Relaxed structures from a DFT study of the aqueous cleavage of the B-O bond of B(OH)2-OSi(OH)3 (a cluster model of borosilicate glass) by water (helped by F⁻); 3 further explicit waters

They can include metastable forms and fragments. Learned potentials proposed many of the starting structures.

The reactants' complex (1 B, 1 F, 13 H, 10 O and 1 Si atoms, charge -1, singlet), relaxed in B3LYP-D4 in a continuum of water:
26
pbc="F F F"
O 0.74 2.087 -1.493
Si -0.482 1.243 -0.844
O -0.79 -0.076 -1.775
O -1.779 2.222 -0.738
O -0.017 0.723 0.638
B -0.41 0.032 1.753
O 0.626 -0.5 2.502
O -1.695 -0.143 2.153
O 2.693 -1.03 0.699
F -3.464 0.818 0.581
O -3.204 -1.092 -1.16
O 1.235 -2.068 -1.508
O 3.181 1.173 -0.875
H 1.666 1.782 -1.282
H -1.661 -0.534 -1.608
H -2.538 1.795 -0.239
H 0.333 -1.007 3.274
H -2.398 0.256 1.554
H 3.435 -1.523 1.081
H 2.051 -0.894 1.432
H -3.409 -0.413 -0.458
H -3.14 -1.936 -0.687
H 0.527 -1.402 -1.628
H 1.752 -1.741 -0.741
H 3.054 0.408 -0.263
H 3.691 1.822 -0.367

The products' complex (1 B, 1 F, 13 H, 10 O and 1 Si atoms, charge -1, singlet), relaxed in B3LYP-D4 in a continuum of water:
26
pbc="F F F"
O -1.456 -0.63 1.421
Si -0.87 0.735 2.106
O 0.672 0.536 2.601
O -1.829 1.042 3.404
O -1.034 2.012 1.101
B -1.195 -0.882 -2.059
O -1.27 -0.585 -3.404
O -2.143 -0.381 -1.211
O 2.082 -0.034 -1.398
F 0.022 -2.522 0.73
O -0.138 -1.673 -1.685
O 2.2 -1.133 1.188
O 0.57 2.239 -1.047
H -0.849 -1.424 1.237
H 1.291 -0.048 2.075
H -1.794 1.926 3.797
H -2.006 0.008 -3.613
H -1.954 -0.505 -0.25
H 1.379 -0.674 -1.658
H 1.163 1.461 -1.189
H 2.75 -0.071 -2.098
H -0.128 -1.999 -0.735
H 2.341 -0.716 0.311
H 1.452 -1.766 1.022
H 1.166 2.999 -0.966
H -0.422 2.085 0.32

An intermediate (1 B, 1 F, 13 H, 10 O and 1 Si atoms, charge -1, singlet), relaxed in B3LYP-D4 in a continuum of water:
26
pbc="F F F"
O -1.308 -1.079 2.019
Si -0.869 0.463 1.677
O 0.627 0.828 2.222
O -1.841 1.493 2.501
O -0.955 0.71 0.068
B -1.38 -0.14 -1.049
O -1.486 0.669 -2.226
O -2.554 -0.932 -0.8
O 2.129 0.137 -1.518
F 0.269 -2.601 0.669
O -0.189 -1.182 -1.313
O 2.334 -0.954 1.079
O 0.937 2.489 -0.894
H -0.738 -1.775 1.577
H 1.346 0.243 1.86
H -2.771 1.552 2.237
H -1.849 0.164 -2.966
H -2.523 -1.366 0.066
H 2.676 0.136 -2.318
H 1.831 1.073 -1.376
H 0.678 -0.713 -1.481
H -0.015 -1.824 -0.526
H 2.437 -0.589 0.175
H 1.657 -1.666 0.965
H 1.351 2.915 -0.128
H 0.204 1.947 -0.518

An intermediate (1 B, 1 F, 13 H, 10 O and 1 Si atoms, charge -1, singlet), relaxed in B3LYP-D4 in a continuum of water:
26
pbc="F F F"
O 2.51 1.277 -0.094
Si 1.16 1.009 0.785
O 1.042 2.339 1.733
O 1.329 -0.353 1.706
O -0.151 0.811 -0.153
B -1.293 -0.081 -0.011
O -0.795 -1.426 0.346
O -2.218 0.477 0.981
O -1.474 2.348 2.772
F -0.812 -0.875 -3.273
O 3.241 -0.894 -1.515
O -2.011 -0.205 -1.333
O 0.915 -2.287 -1.631
H 2.833 0.502 -0.627
H 0.162 2.445 2.176
H 0.648 -1.019 1.465
H -1.509 -2.039 0.574
H -2.989 -0.088 1.134
H -1.965 3.162 2.584
H -1.832 1.674 2.134
H 3.883 -1.44 -1.035
H 2.408 -1.438 -1.543
H -2.513 0.601 -1.531
H -1.342 -0.562 -2.409
H 0.344 -2.054 -0.858
H 0.428 -1.883 -2.378

A reactant or product on its own (1 F, 8 H and 4 O atoms, charge -1, singlet), relaxed in B3LYP-D4 in a continuum of water:
13
pbc="F F F"
O 1.781 0.433 1.075
O -1.005 -1.621 -0.691
O 1.808 -1.843 -0.596
O -1.824 2.613 -0.22
F -0.788 0.469 0.808
H 0.785 0.503 0.985
H 2.13 1.232 0.653
H -0.976 -0.821 -0.089
H -1.471 -2.303 -0.184
H 0.831 -1.884 -0.694
H 1.933 -1.054 -0.023
H -1.423 1.78 0.157
H -1.78 2.495 -1.18
